Relaxed point defects in Cd2SnSiP4 (I-4)

Each is one defect in a periodic cell, named by the atoms that it adds and removes. Nearby atoms may have rearranged, and its site needn't be the most stable one. Unless it was free, the lattice is the bulk crystal's, which may come from another functional.

Ge in place of one P atom (Cd24GeP47Si12Sn12, charge +2, atomic moments summing to 0.6 μB), relaxed in r2SCAN:
96
Lattice="-8.7151 -8.7151 -5.527 8.7151 -8.7151 -5.527 5.8101 -5.8101 11.0539" pbc="T T T"
P 1.579 -16.08 -9.604
Cd -0.033 -14.53 -8.316
P 1.567 -18.751 -7.075
P 1.601 -12.916 -7.087
P -4.227 -12.929 -6.983
Cd 3.071 -14.452 -5.675
Sn 5.788 -11.616 -5.552
Sn 0.081 -11.647 -5.546
Ge 0.992 -15.436 -4.299
P -0.798 -13.731 -4.313
P 4.526 -19.045 -4.105
P -4.563 -10.007 -4.128
P 7.074 -10.044 -4.079
P -1.292 -7.404 -4.053
P 4.47 -7.378 -4.082
P 4.503 -13.172 -4.038
P 1.305 -10.059 -4.042
Si 5.797 -14.521 -2.783
Cd 8.672 -11.648 -2.822
Si -5.853 -8.705 -2.823
Si -0.004 -8.733 -2.773
Si 5.763 -8.724 -2.818
Cd -2.905 -5.805 -2.801
Cd 2.895 -11.624 -2.738
Cd 2.894 -5.833 -2.736
Cd 3.082 -17.553 -2.627
Cd -3.142 -11.45 -2.599
Si 0.014 -14.498 -2.362
P 7.081 -7.443 -1.551
P 4.445 -21.608 -1.47
P 4.443 -15.767 -1.475
P 7.115 -13.227 -1.495
P -1.317 -10.055 -1.489
P 4.465 -10.005 -1.49
P -4.472 -7.477 -1.528
P 1.31 -7.453 -1.468
P -1.355 -4.215 -1.475
P -1.376 -15.85 -1.319
P 1.357 -13.133 -1.283
Sn 8.66 -8.761 -0.131
Cd 5.79 -17.415 -0.007
Sn 8.701 -14.504 -0.015
Cd 5.784 -11.618 -0.012
Sn -2.892 -8.725 -0.014
Sn 2.901 -8.727 0.004
Cd 5.766 -5.863 -0.008
Cd -0.014 -5.821 -0.01
Sn 2.876 -2.926 -0.023
Sn 2.916 -14.515 0.099
Cd -0.031 -11.552 0.145
P 4.185 -18.752 1.467
P 1.619 -16.111 1.533
P 7.411 -16.083 1.451
P -1.627 -12.954 1.535
P 4.235 -12.943 1.538
P 9.994 -12.935 1.466
P 1.633 -10.252 1.541
P 7.405 -10.264 1.456
P 4.19 -7.157 1.494
P -1.624 -7.146 1.474
P 1.605 -4.497 1.467
Si 8.726 -17.418 2.705
Si 8.706 -11.59 2.731
Si 2.916 -17.452 2.787
Cd -0.002 -14.533 2.796
Cd 5.837 -14.535 2.801
Cd 11.582 -14.503 2.787
Si -2.922 -11.62 2.788
Si 2.919 -11.608 2.796
Cd -0.008 -8.691 2.794
Cd 5.819 -8.705 2.773
Si 2.891 -5.822 2.752
P 10.021 -16.139 4.028
P 7.398 -12.88 4.043
P -1.595 -10.311 4.046
P 10.012 -10.272 4.025
P 4.247 -4.565 4.048
P 4.259 -16.183 4.078
P 1.573 -12.901 4.052
P 4.256 -10.319 4.066
P 1.575 -7.084 4.063
Cd 2.926 -14.518 5.492
Cd 8.696 -14.532 5.497
Cd 14.5 -14.52 5.511
Sn -0.014 -11.609 5.511
Sn 5.817 -11.619 5.542
Sn 11.585 -11.598 5.523
Cd 2.907 -8.711 5.513
Cd 2.873 -2.927 5.49
Cd 8.717 -8.749 5.626
Sn 5.769 -5.814 5.63
P 1.298 -10.045 6.972
P 7.084 -10.068 7.057
P 4.462 -7.394 7.057
Si 5.784 -8.722 8.311
P 7.117 -7.427 9.577

Fe in place of one Si atom (Cd12FeP24Si5Sn6, charge -2, atomic moments summing to 3.4 μB), loosely relaxed in r2SCAN:
48
Lattice="2.905 -8.7151 -5.527 2.905 8.7151 -5.527 8.7151 -2.905 5.527" pbc="T T T"
Cd 5.814 -0.005 -11.033
Cd 5.844 -2.959 -8.329
Si 8.713 -0.038 -8.293
Cd 5.776 2.912 -8.222
P 4.243 -4.534 -6.992
P 7.413 -1.353 -7.024
P 4.23 1.264 -6.952
Sn 5.799 -5.892 -5.517
Cd 2.918 -2.9 -5.53
Cd 8.773 -2.942 -5.519
Sn 5.894 -0.021 -5.528
Cd 8.685 2.847 -5.532
Sn 5.736 5.82 -5.543
P 7.08 -4.244 -4.062
P 4.53 -1.572 -4.057
P 7.095 1.553 -4.057
P 4.527 4.242 -4.083
P 4.476 -7.393 -3.975
P 12.946 -4.242 -3.998
P 10.35 -1.571 -4.023
Cd 8.724 -5.808 -2.809
Si 5.803 -2.917 -2.771
Cd 8.698 0.018 -2.82
Fe 5.807 2.907 -2.768
Si 11.646 -2.904 -2.75
Cd 2.941 0.032 -2.744
Cd 8.701 5.802 -2.717
P 10.304 -9.999 -1.48
P 7.159 -7.436 -1.507
P 4.471 -4.178 -1.465
P 10.283 -4.19 -1.485
P 1.311 -1.57 -1.537
P 7.137 -1.606 -1.491
P 4.462 1.618 -1.462
P 10.268 1.636 -1.508
P 7.165 4.195 -1.471
Sn 8.72 -8.714 -0.002
Sn 8.705 -2.888 -0.005
Cd 5.76 0.008 -0.01
Cd 11.621 0.067 -0.009
Sn 8.722 2.969 -0.008
P 7.402 -4.478 1.448
P 7.441 1.329 1.449
P 10.007 -7.129 1.482
P 4.187 -1.352 1.473
P 10.013 -1.312 1.466
Si 8.692 -5.794 2.743
Si 8.721 0.013 2.752

Fe in place of one Si atom (Cd12FeP24Si5Sn6, atomic moments summing to 3.5 μB), loosely relaxed in r2SCAN:
48
Lattice="2.905 -8.7151 -5.527 2.905 8.7151 -5.527 8.7151 -2.905 5.527" pbc="T T T"
Cd 5.811 -0.003 -11.039
Cd 5.839 -2.963 -8.286
Si 8.708 -0.024 -8.287
Cd 5.79 2.916 -8.259
P 4.243 -4.527 -6.995
P 7.403 -1.336 -7.008
P 4.224 1.291 -6.99
Sn 5.783 -5.849 -5.49
Cd 2.912 -2.888 -5.528
Cd 8.756 -2.929 -5.513
Sn 5.826 -0.018 -5.547
Sn 5.801 5.798 -5.544
P 7.098 -4.244 -4.055
P 7.071 1.618 -4.107
P 4.545 4.173 -4.099
P 4.487 -7.397 -3.999
P 12.945 -4.24 -4.009
P 4.522 -1.566 -4.047
P 10.344 -1.57 -4.04
Cd 8.724 -5.814 -2.789
Si 5.815 -2.905 -2.781
Cd 8.697 0.026 -2.792
Si 11.629 -2.909 -2.749
Cd 2.909 -0.006 -2.732
Fe 5.809 2.895 -2.741
P 10.308 -10 -1.473
P 7.161 -7.441 -1.501
P 4.49 -4.194 -1.49
P 10.281 -4.196 -1.487
P 1.315 -1.611 -1.483
P 7.132 -1.586 -1.499
P 4.431 1.635 -1.471
P 10.259 1.64 -1.508
P 7.184 4.2 -1.484
Sn 8.728 -8.713 -0.002
Cd 5.838 -5.828 -0.035
Sn 8.713 -2.886 -0.012
Cd 5.769 -0.005 -0.001
Cd 11.57 0.008 -0.025
Sn 8.726 2.944 0.019
P 10.014 -7.131 1.477
P 7.415 -4.466 1.461
P 4.187 -1.348 1.482
P 10.011 -1.331 1.488
P 7.429 1.324 1.452
Si 8.71 -5.801 2.741
Cd 5.827 -2.891 2.792
Si 8.717 0.006 2.76

Fe in place of one Si atom (Cd12FeP24Si5Sn6, charge +2, atomic moments summing to 2 μB), relaxed in r2SCAN:
48
Lattice="2.905 -8.7151 -5.527 2.905 8.7151 -5.527 8.7151 -2.905 5.527" pbc="T T T"
Cd 5.764 -2.9 -8.291
P 4.242 -4.512 -7.007
P 7.394 -1.325 -7.045
P 4.236 1.295 -7.004
Sn 5.817 -0.021 -5.55
Sn 5.8 -5.807 -5.525
Cd 2.903 -2.889 -5.516
Cd 8.713 -2.888 -5.515
Cd 14.52 -2.903 -5.523
P 4.511 -7.385 -4.059
P 7.114 -4.246 -4.061
P 12.901 -4.218 -4.063
P 10.345 -1.583 -4.069
P 4.546 -1.577 -4.038
P 7.063 1.589 -4.02
P 4.548 4.198 -4.033
Si 5.799 -8.701 -2.768
Cd 2.904 -5.807 -2.764
Cd 8.707 -5.815 -2.756
Si 5.833 -2.918 -2.759
Cd 2.915 -0.04 -2.774
Cd 8.75 -0.021 -2.763
Fe 5.8 2.898 -2.797
Si 11.61 -2.911 -2.746
P 10.296 -10.005 -1.468
P 7.135 -7.422 -1.47
P 4.489 -4.216 -1.481
P 10.281 -4.205 -1.474
P 1.322 -1.607 -1.465
P 7.15 -1.595 -1.485
P 10.27 1.628 -1.49
P 4.553 1.667 -1.516
P 7.082 4.147 -1.546
Sn 8.724 -8.703 -0.005
Cd 5.841 -5.807 0
Sn 2.908 -2.912 -0.022
Sn 8.72 -2.902 0.012
Cd 5.822 -0.043 0.025
Cd 11.573 -0.021 -0.015
Sn 8.705 2.911 0.005
P 10.014 -7.137 1.481
P 7.414 -4.477 1.505
P 4.174 -1.334 1.481
P 10.023 -1.328 1.513
P 7.414 1.334 1.474
Cd 5.821 -2.862 2.744
Si 8.727 -5.814 2.76
Si 8.71 -0.001 2.77

Fe in place of one Si atom (Cd12FeP24Si5Sn6, charge -4, atomic moments summing to 3.2 μB), relaxed in r2SCAN:
48
Lattice="2.905 -8.7151 -5.527 2.905 8.7151 -5.527 8.7151 -2.905 5.527" pbc="T T T"
Cd 5.871 -2.967 -8.382
Si 8.679 -0.009 -8.327
Cd 5.764 2.924 -8.185
P 4.275 -4.53 -7
P 7.43 -1.367 -7.04
P 4.234 1.225 -6.944
Cd 8.694 2.824 -5.567
Sn 5.799 -5.928 -5.52
Cd 8.799 -2.951 -5.518
Cd 2.954 -2.934 -5.473
Cd 14.448 -2.867 -5.515
Sn 5.942 -0.01 -5.527
Sn 11.583 -0.006 -5.514
Sn 5.685 5.821 -5.541
P 7.063 -4.23 -4.084
P 7.113 1.579 -4.056
P 4.534 4.205 -4.083
P 4.404 -7.382 -3.99
P 12.925 -4.247 -3.977
P 4.555 -1.545 -4.039
P 10.305 -1.654 -3.918
Cd 8.73 -5.803 -2.836
Si 5.81 -2.91 -2.767
Cd 8.679 0.017 -2.844
Fe 5.822 2.905 -2.766
Si 11.604 -2.953 -2.703
Cd 2.945 0.056 -2.708
Cd 8.696 5.795 -2.699
P 10.316 -9.984 -1.552
P 7.127 -7.404 -1.61
P 7.133 -1.603 -1.467
P 1.282 -1.513 -1.512
P 4.491 1.625 -1.473
P 10.257 1.652 -1.538
P 7.159 4.192 -1.488
P 10.291 -4.265 -1.424
P 4.475 -4.148 -1.444
Cd 11.65 0.091 -0.065
Sn 8.715 -2.9 0.003
Cd 5.747 0.021 0.012
Sn 8.724 2.983 -0.023
P 7.402 -4.491 1.447
P 10.068 -1.301 1.419
P 10.036 -7.092 1.545
P 4.155 -1.355 1.472
P 7.478 1.318 1.45
Si 8.766 -0.012 2.738
Si 8.719 -5.769 2.754

Fe in place of one Si atom (Cd12FeP24Si5Sn6, charge -3, atomic moments summing to 2.7 μB), relaxed in r2SCAN:
48
Lattice="2.905 -8.7151 -5.527 2.905 8.7151 -5.527 8.7151 -2.905 5.527" pbc="T T T"
Cd 5.814 -0.016 -11.018
Cd 5.87 -2.976 -8.374
Si 8.714 -0.064 -8.291
Cd 5.777 2.925 -8.21
P 4.268 -4.527 -6.986
P 7.419 -1.381 -7.028
P 4.23 1.271 -6.944
Sn 5.811 -5.93 -5.521
Cd 8.784 -2.958 -5.517
Cd 2.939 -2.898 -5.522
Sn 5.931 -0.001 -5.537
Cd 8.669 2.844 -5.541
Sn 5.685 5.804 -5.541
P 7.073 -4.248 -4.066
P 4.543 -1.546 -4.057
P 7.093 1.578 -4.056
P 4.53 4.202 -4.075
P 4.473 -7.4 -3.95
P 12.941 -4.247 -3.977
P 10.356 -1.567 -4.019
Cd 8.672 0.026 -2.865
Cd 8.729 -5.807 -2.808
Si 5.805 -2.909 -2.777
Fe 5.815 2.904 -2.763
Si 11.578 2.923 -2.78
Si 11.651 -2.895 -2.746
Cd 2.949 0.06 -2.716
Cd 8.689 5.776 -2.678
P 1.298 -1.552 -1.56
P 10.317 -10.012 -1.48
P 7.157 -7.441 -1.517
P 4.47 -4.153 -1.462
P 10.289 -4.189 -1.481
P 7.133 -1.592 -1.491
P 4.489 1.621 -1.477
P 10.237 1.63 -1.524
P 7.144 4.183 -1.477
Sn 8.72 -8.72 -0.014
Sn 8.7 -2.882 -0.009
Cd 5.748 0.021 0.001
Cd 11.619 0.089 -0.018
Sn 8.718 2.99 -0.016
P 7.394 -4.476 1.442
P 9.995 -7.123 1.478
P 4.18 -1.38 1.472
P 10.01 -1.303 1.464
P 7.461 1.331 1.457
Si 8.733 0.02 2.769

Fe in place of one Si atom (Cd12FeP24Si5Sn6, charge -1, atomic moments summing to 4.2 μB), loosely relaxed in r2SCAN:
48
Lattice="2.905 -8.7151 -5.527 2.905 8.7151 -5.527 8.7151 -2.905 5.527" pbc="T T T"
Cd 5.813 -0.003 -11.041
Cd 5.826 -2.932 -8.318
Si 8.714 -0.026 -8.295
Cd 5.79 2.913 -8.245
P 4.242 -4.519 -6.998
P 7.406 -1.335 -7.019
P 4.235 1.276 -6.971
Sn 5.79 -5.857 -5.516
Cd 2.91 -2.901 -5.525
Cd 8.756 -2.92 -5.51
Sn 5.858 -0.028 -5.534
Cd 8.708 2.867 -5.538
Sn 5.763 5.823 -5.543
P 7.091 -4.248 -4.058
P 7.112 1.531 -4.076
P 4.505 4.257 -4.093
P 4.489 -7.391 -4.001
P 12.932 -4.233 -4.016
P 4.522 -1.575 -4.048
P 10.353 -1.568 -4.033
Cd 8.726 -5.812 -2.794
Si 5.806 -2.918 -2.773
Si 11.636 -2.903 -2.75
Cd 2.92 0.015 -2.75
Cd 8.707 -0.002 -2.799
Fe 5.804 2.9 -2.771
Cd 8.717 5.811 -2.729
P 10.306 -10 -1.48
P 7.156 -7.435 -1.502
P 4.474 -4.184 -1.467
P 10.287 -4.196 -1.485
P 1.315 -1.587 -1.515
P 7.134 -1.612 -1.487
P 4.448 1.603 -1.45
P 10.268 1.629 -1.509
P 7.173 4.209 -1.462
Sn 8.725 -8.711 -0.008
Sn 8.711 -2.895 -0.007
Cd 5.781 -0.006 0.004
Cd 11.603 0.037 -0.014
Sn 8.728 2.947 -0.006
P 10.007 -7.134 1.483
P 7.41 -4.477 1.458
P 4.19 -1.349 1.478
P 10.007 -1.318 1.474
P 7.441 1.332 1.454
Si 8.699 -5.8 2.746
Si 8.721 0.012 2.758

Fe in place of one Si atom (Cd12FeP24Si5Sn6, charge +1, atomic moments summing to 1 μB), loosely relaxed in r2SCAN:
48
Lattice="2.905 -8.7151 -5.527 2.905 8.7151 -5.527 8.7151 -2.905 5.527" pbc="T T T"
Cd 5.807 0.016 -11.031
Cd 5.771 -2.903 -8.281
Cd 5.802 2.92 -8.262
P 4.229 -4.508 -6.992
P 7.383 -1.299 -7.026
P 4.23 1.306 -6.976
Sn 5.806 -5.802 -5.517
Cd 2.904 -2.882 -5.505
Cd 8.72 -2.891 -5.527
Sn 5.822 0.003 -5.509
Cd 8.729 2.909 -5.502
Sn 5.806 5.811 -5.519
P 10.333 -1.572 -4.052
P 4.507 -7.365 -4.032
P 7.116 -4.228 -4.049
P 12.899 -4.216 -4.044
P 4.537 -1.572 -4.026
P 7.043 1.632 -3.981
P 4.577 4.197 -3.989
Si 5.798 -8.696 -2.758
Cd 2.928 -0.016 -2.752
Cd 8.749 0.014 -2.753
Fe 5.792 2.904 -2.776
Cd 8.703 -5.802 -2.748
Si 5.827 -2.908 -2.75
Si 11.613 -2.896 -2.73
P 7.056 4.13 -1.557
P 10.285 -9.991 -1.456
P 7.131 -7.415 -1.455
P 4.489 -4.197 -1.459
P 10.277 -4.19 -1.459
P 1.329 -1.592 -1.455
P 7.151 -1.586 -1.48
P 10.29 1.647 -1.469
P 4.55 1.701 -1.517
Sn 8.722 -8.69 0.017
Sn 8.719 -2.881 0.024
Cd 5.808 -0.005 0.007
Cd 11.594 0.016 0.025
Sn 8.692 2.931 0.001
P 10.013 -7.121 1.501
P 7.411 -4.455 1.51
P 4.183 -1.306 1.48
P 10.019 -1.315 1.525
P 7.407 1.347 1.481
Si 8.724 -5.787 2.772
Cd 5.795 -2.857 2.764
Si 8.702 0.013 2.776

Cu in place of one Cd atom (Cd11CuP24Si6Sn6, charge +3, atomic moments summing to 1.2 μB), relaxed in r2SCAN:
48
Lattice="2.905 -8.7151 -5.527 2.905 8.7151 -5.527 8.7151 -2.905 5.527" pbc="T T T"
Cd 5.84 -2.853 -8.262
P 4.543 0.923 -7.507
P 4.232 -4.499 -7.061
P 7.473 -1.332 -6.982
Sn 5.789 -5.832 -5.575
Cu 2.939 -8.671 -5.478
Cd 8.68 -3.049 -5.537
Sn 5.845 -0.093 -5.512
Cd 2.784 3.087 -5.298
P 4.45 -7.458 -4.165
P 10.206 -1.541 -4.149
P 7.063 1.592 -4.121
P 7.042 -4.26 -4.045
P 4.461 -1.58 -4.042
P 4.55 4.292 -4.045
P 13.359 -3.495 -3.588
Cd 3.008 -5.7 -2.88
Cd 8.594 -0.036 -2.851
Si 5.803 -8.715 -2.792
Cd 8.638 -5.787 -2.756
Si 5.778 -2.894 -2.779
Si 11.347 -2.837 -2.776
Si 5.775 2.867 -2.792
Cd 2.838 -0.07 -2.698
Cd 8.776 5.829 -2.684
P 10.366 1.482 -1.606
P 7.125 -7.419 -1.494
P 4.464 -4.16 -1.474
P 10.239 -4.231 -1.47
P 7.102 -1.596 -1.486
P 4.451 1.587 -1.516
P 7.153 4.139 -1.506
P 10.422 -10.117 -1.295
P 1.156 -1.477 -1.306
Sn 8.522 2.455 -0.285
Sn 8.734 -8.697 -0.003
Cd 5.801 -5.792 -0.019
Cd 11.616 -5.839 -0.009
Sn 8.648 -2.916 -0.024
Sn 2.89 -2.821 -0.02
Cd 5.755 0.004 0.004
P 9.986 -7.098 1.513
P 7.382 -4.468 1.487
P 10.01 -1.406 1.464
P 4.233 -1.339 1.525
P 7.406 1.293 1.573
Si 8.722 -5.721 2.776
Si 8.747 -0.101 2.803

Cu in place of one Cd atom (Cd11CuP24Si6Sn6, charge -3), relaxed in r2SCAN:
48
Lattice="2.905 -8.7151 -5.527 2.905 8.7151 -5.527 8.7151 -2.905 5.527" pbc="T T T"
Cd 5.84 -2.96 -8.259
Si 8.598 0.014 -8.216
Cu 5.671 3.055 -8.143
P 4.272 1.413 -7.107
P 4.192 -4.471 -6.991
P 7.427 -1.402 -6.921
Sn 5.488 -6.241 -5.551
Sn 5.818 0.035 -5.642
Cd 8.657 -3.107 -5.467
Cd 2.922 2.9 -5.534
Cd 3.017 -8.616 -5.352
P 6.896 -4.402 -4.151
P 7.232 1.598 -4.242
P 10.317 -1.631 -4.081
P 4.512 -1.521 -4.085
P 4.59 4.24 -4.087
P 12.921 -4.243 -4.034
P 4.169 -7.327 -3.429
Cd 8.669 -5.758 -2.857
Si 5.751 -2.97 -2.856
Si 5.968 2.877 -2.898
Cd 8.702 -0.006 -2.837
Si 11.64 -2.879 -2.748
Cd 2.967 0.1 -2.708
P 4.34 -4.248 -1.617
P 7.092 -1.646 -1.551
P 4.611 1.745 -1.589
P 7.219 4.229 -1.557
P 7.227 -7.476 -1.524
P 10.28 -4.189 -1.491
P 1.325 -1.539 -1.459
P 10.297 1.619 -1.507
P 10.35 -9.984 -1.438
Cd 5.871 -5.751 -0.221
Cd 5.765 0.031 -0.123
Sn 8.755 -8.696 0.049
Cd 11.572 -5.817 0.049
Sn 2.945 -2.875 -0.045
Sn 8.711 -2.859 -0.031
Sn 8.731 2.924 -0.028
P 7.432 -4.472 1.435
P 7.385 1.341 1.41
P 9.986 -1.277 1.49
P 4.159 -1.24 1.469
P 10.092 -7.209 1.634
Si 8.741 -5.79 2.744
Cd 5.852 -2.801 2.726
Si 8.693 0.087 2.765

Cu in place of one Cd atom (Cd23CuP48Si12Sn12, charge -1), relaxed in r2SCAN:
96
Lattice="-8.7151 -8.7151 -5.527 8.7151 -8.7151 -5.527 5.8101 -5.8101 11.0539" pbc="T T T"
P 1.486 -16.242 -9.708
Cd 0.034 -14.583 -8.354
P 1.569 -18.727 -7.006
P -4.263 -12.878 -6.997
P 1.569 -12.924 -7.031
Sn 0.001 -17.417 -5.539
Cd 2.921 -14.502 -5.529
Sn 0 -11.63 -5.543
Sn 5.866 -11.553 -5.508
Cd -2.921 -8.715 -5.527
Cd 2.921 -8.715 -5.529
P 7.229 -9.895 -4.183
P -1.295 -13.194 -4.051
P 4.548 -13.164 -4.058
P 1.286 -10.047 -4.056
P 4.511 -19.034 -4.023
P 1.3 -15.846 -4.049
P -4.544 -10.045 -4.05
P -1.295 -7.379 -4.048
P 4.532 -7.379 -4.048
Cd 2.906 -17.434 -2.758
Si -0.001 -14.523 -2.763
Si 5.81 -14.512 -2.761
Cd -2.92 -11.614 -2.776
Cd 2.914 -11.618 -2.772
Cd 8.68 -11.556 -2.829
Si -5.865 -8.7 -2.802
Si -0.004 -8.715 -2.765
Si 5.861 -8.723 -2.81
Cd -2.914 -5.801 -2.752
Cd 2.918 -5.804 -2.77
P -1.319 -15.824 -1.474
P 4.482 -15.809 -1.473
P 1.331 -13.226 -1.483
P 7.155 -13.214 -1.497
P -1.336 -10.008 -1.479
P 4.517 -10.011 -1.508
P -4.511 -7.426 -1.498
P 1.332 -7.423 -1.486
P 7.135 -7.408 -1.484
P -1.334 -4.183 -1.479
P 4.625 -21.752 -1.349
Sn 2.969 -20.391 -0.021
Cd 0.019 -17.444 0.007
Cd 5.811 -17.441 0.005
Sn 2.894 -14.526 0.01
Sn 8.723 -14.511 0
Cd -0.008 -11.622 0.008
Cd 5.816 -11.621 -0.001
Cd 11.612 -11.622 0
Sn -2.937 -8.729 -0.002
Sn 2.928 -8.719 -0.026
Cd -0.006 -5.805 0
Cd 5.792 -5.795 -0.015
Sn 2.834 -2.848 -0.027
P 4.194 -18.771 1.483
P 1.598 -16.087 1.503
P 7.428 -16.092 1.477
P -1.618 -12.954 1.482
P 10.02 -12.958 1.504
P 4.193 -12.945 1.481
P 1.627 -10.284 1.468
P 7.433 -10.282 1.481
P -1.633 -7.146 1.474
P 4.193 -7.136 1.475
P 1.605 -4.468 1.477
Si 2.899 -17.435 2.76
Si 8.722 -17.429 2.767
Cd -0.066 -14.558 2.825
Cd 5.814 -14.519 2.771
Cd 11.68 -14.493 2.827
Si -2.918 -11.664 2.809
Si 2.898 -11.621 2.773
Si 8.727 -11.612 2.77
Cd -0.006 -8.721 2.761
Cd 5.808 -8.712 2.763
Si 2.897 -5.801 2.758
P 4.23 -16.138 4.045
P 10.057 -16.137 4.043
P 1.561 -12.916 4.043
P -1.572 -10.338 4.046
P 1.575 -7.101 4.046
P 4.236 -4.523 4.048
P 7.39 -12.897 4.06
P 4.232 -10.323 4.052
P 10.074 -10.35 4.062
Cu -2.904 -14.523 5.525
Sn -0.055 -11.683 5.547
Sn 5.816 -11.597 5.546
Cd 2.882 -8.729 5.542
Sn 5.808 -5.82 5.536
P 1.256 -10.074 7.001
P 7.102 -10.013 7.036
P 4.503 -7.39 7.007
Si 5.818 -8.664 8.335
P 6.989 -7.294 9.703

Cu in place of one Cd atom (Cd23CuP48Si12Sn12, charge +1, atomic moments summing to 1.2 μB), relaxed in r2SCAN:
96
Lattice="-8.7151 -8.7151 -5.527 8.7151 -8.7151 -5.527 5.8101 -5.8101 11.0539" pbc="T T T"
P 1.49 -16.221 -9.711
Cd 0.025 -14.56 -8.331
P 1.567 -18.734 -6.998
P -4.255 -12.89 -6.996
P 1.583 -12.93 -7.026
Sn 0.009 -17.417 -5.519
Cd -2.911 -14.508 -5.527
Cd 2.921 -14.507 -5.518
Sn 0.002 -11.637 -5.538
Sn 5.859 -11.585 -5.52
Cu -8.704 -8.717 -5.518
Cd -2.901 -8.708 -5.524
Cd 2.909 -8.724 -5.523
P 7.236 -9.912 -4.191
P 1.289 -10.056 -4.052
P 4.504 -19.036 -4.017
P 1.311 -15.848 -4.038
P -1.286 -13.2 -4.046
P 4.547 -13.162 -4.045
P -4.521 -10.045 -4.047
P -1.287 -7.379 -4.038
P 4.525 -7.385 -4.041
Si 0.009 -14.525 -2.756
Si 5.813 -14.514 -2.752
Cd -2.899 -11.627 -2.766
Cd 2.914 -11.613 -2.761
Cd 8.702 -11.578 -2.806
Si -5.863 -8.73 -2.803
Si -0.001 -8.724 -2.764
Si 5.873 -8.7 -2.8
Cd 2.91 -5.807 -2.755
Cd 2.918 -17.424 -2.748
Cd -2.909 -5.824 -2.75
P -1.313 -15.826 -1.47
P 4.484 -15.803 -1.458
P 1.336 -13.225 -1.477
P 7.161 -13.211 -1.489
P -1.333 -10.013 -1.472
P 4.543 -10.018 -1.511
P -4.527 -7.431 -1.5
P 1.336 -7.433 -1.483
P 7.151 -7.402 -1.474
P -1.327 -4.2 -1.475
P 4.625 -21.725 -1.323
Sn 2.95 -20.363 0.01
Cd 0.016 -17.444 0.01
Cd 5.814 -17.423 0.016
Sn 2.891 -14.517 0.023
Sn 8.741 -14.513 0.012
Cd 0.005 -11.623 0.009
Cd 5.825 -11.625 0.014
Cd 11.617 -11.632 0.006
Sn -2.937 -8.738 -0.004
Sn 2.944 -8.719 -0.029
Cd 0 -5.825 0.005
Sn 2.868 -2.872 -0.002
P 4.201 -18.753 1.497
P 1.589 -16.091 1.514
P 7.436 -16.086 1.487
P -1.611 -12.956 1.487
P 4.2 -12.945 1.492
P 10.036 -12.949 1.528
P 1.633 -10.282 1.466
P 7.442 -10.289 1.49
P -1.639 -7.15 1.475
P 4.205 -7.141 1.473
P 1.604 -4.477 1.48
Cd 0.006 -8.712 2.748
Si 2.9 -17.422 2.779
Si 8.725 -17.431 2.766
Cd -0.052 -14.539 2.823
Cd 5.819 -14.513 2.781
Cd 11.679 -14.507 2.832
Si -2.897 -11.65 2.803
Si 2.91 -11.61 2.776
Si 8.732 -11.61 2.793
Cd 5.819 -8.713 2.767
Si 2.91 -5.81 2.76
P 1.573 -12.916 4.047
P 1.578 -7.101 4.048
P 4.235 -4.515 4.046
P 4.24 -16.135 4.052
P 10.057 -16.136 4.05
P 7.394 -12.895 4.074
P -1.572 -10.316 4.051
P 4.241 -10.314 4.059
P 10.084 -10.336 4.067
Sn -0.039 -11.657 5.53
Cd 2.887 -8.73 5.538
Sn 5.814 -5.817 5.525
Sn 5.819 -11.594 5.555
P 1.272 -10.078 7.011
P 7.111 -10.01 7.049
P 4.502 -7.378 7.012
Si 5.802 -8.678 8.33
P 7 -7.317 9.717
